Relaxed structures: BaMgPF

Films of BaMgPF were cut with (100) or (101) faces. Each has the bulk's composition, and bare surfaces. Indices refer to the conventional cell of the ordered crystal (P4/nmm). The in-plane lattice was held at the bulk's, and all atoms relaxed.

BaMgPF (P4/nmm), relaxed in HSE06:
{"group": "P4/nmm", "origin": 2, "cell": {"a": 4.313, "c": 9.54}, "sites": [["Ba", "2c", 0.25, 0.25, 0.66], ["F", "2b", 0.25, 0.75, 0.5], ["Mg", "2a", 0.25, 0.75, 0], ["P", "2c", 0.25, 0.25, 0.1523]]}

The (100) surface of BaMgPF (P4/nmm), 8.6 Å film, relaxed in HSE06:
16
Lattice="4.3125 0 0 0 9.5404 0 0 0 19.4285" pbc="T T F"
F 0 4.373 6.48
P 2.156 8.041 6.571
Mg 0 9.192 6.579
Ba 2.156 3.125 6.729
Ba 0 6.222 8.443
P 0 1.427 8.545
Mg 2.156 9.489 8.65
F 2.156 4.707 8.662
Mg 0 0.051 10.779
F 0 4.833 10.766
P 2.156 8.113 10.884
Ba 2.156 3.319 10.985
Ba 0 6.416 12.699
Mg 2.156 0.348 12.85
P 0 1.5 12.858
F 2.156 5.167 12.949

The (100) surface of BaMgPF (P4/nmm), 8.6 Å film, relaxed in PBEsol:
16
Lattice="4.2857 0 0 0 9.3784 0 0 0 19.4285" pbc="T T F"
F 0 4.343 6.515
P 2.143 7.88 6.584
Mg 0 9.064 6.576
Ba 2.143 3.109 6.738
Ba 0 6.137 8.486
P 0 1.453 8.563
F 2.143 4.644 8.675
Mg 2.143 9.339 8.654
Mg 0 0.039 10.775
F 0 4.735 10.754
Ba 2.143 3.241 10.943
P 2.143 7.925 10.865
Ba 0 6.27 12.69
P 0 1.498 12.845
Mg 2.143 0.314 12.852
F 2.143 5.035 12.913

The (100) surface of BaMgPF (P4/nmm), 8.6 Å film, relaxed in r2SCAN:
16
Lattice="4.3189 0 0 0 9.5187 0 0 0 19.4285" pbc="T T F"
F 0 4.393 6.498
P 2.159 8.029 6.565
Mg 0 9.176 6.572
Ba 2.159 3.137 6.711
Ba 0 6.212 8.463
P 0 1.429 8.551
Mg 2.159 9.476 8.646
F 2.159 4.701 8.666
Mg 0 0.042 10.782
F 0 4.818 10.762
P 2.159 8.089 10.878
Ba 2.159 3.306 10.966
Ba 0 6.381 12.717
Mg 2.159 0.343 12.857
P 0 1.489 12.864
F 2.159 5.125 12.931

The (101) surface of BaMgPF (P4/nmm), 7.8 Å film, relaxed in HSE06:
16
Lattice="10.4696 0 0 0 4.3125 0 0 0 20.0679" pbc="T T F"
P 7.892 0 6.599
Mg 9.018 2.156 6.993
F 4.022 0 7.101
Ba 5.508 2.156 7.494
Ba 1.902 0 8.566
Mg 8.565 0 9.036
F 3.308 2.156 9.028
P 10.011 2.156 9.459
P 6.407 0 10.608
F 2.64 0 11.039
Mg 7.853 2.156 11.032
Ba 4.046 2.156 11.502
Ba 0.44 0 12.574
F 1.926 2.156 12.966
Mg 7.399 0 13.075
P 8.525 2.156 13.469

The (101) surface of BaMgPF (P4/nmm), 7.8 Å film, relaxed in PBEsol:
16
Lattice="10.3113 0 0 0 4.2857 0 0 0 20.0679" pbc="T T F"
P 7.838 0 6.618
Mg 8.978 2.143 7.027
F 4.036 0 7.161
Ba 5.486 2.143 7.593
Ba 1.91 0 8.562
F 3.266 2.143 9.044
Mg 8.473 0 9.058
P 9.913 2.143 9.533
P 6.257 0 10.534
F 2.592 0 11.024
Mg 7.697 2.143 11.01
Ba 3.948 2.143 11.506
Ba 0.372 0 12.475
F 1.822 2.143 12.907
Mg 7.192 0 13.041
P 8.332 2.143 13.45

The (101) surface of BaMgPF (P4/nmm), 7.8 Å film, relaxed in r2SCAN:
16
Lattice="10.4526 0 0 0 4.3189 0 0 0 20.0679" pbc="T T F"
P 7.949 0 6.603
Mg 9.055 2.159 7.007
F 4.063 0 7.131
Ba 5.534 2.159 7.534
Ba 1.917 0 8.555
Mg 8.578 0 9.046
F 3.308 2.159 9.029
P 10.004 2.159 9.504
P 6.387 0 10.564
F 2.631 0 11.039
Mg 7.813 2.159 11.022
Ba 4.021 2.159 11.513
Ba 0.404 0 12.533
F 1.875 2.159 12.937
Mg 7.336 0 13.061
P 8.442 2.159 13.465
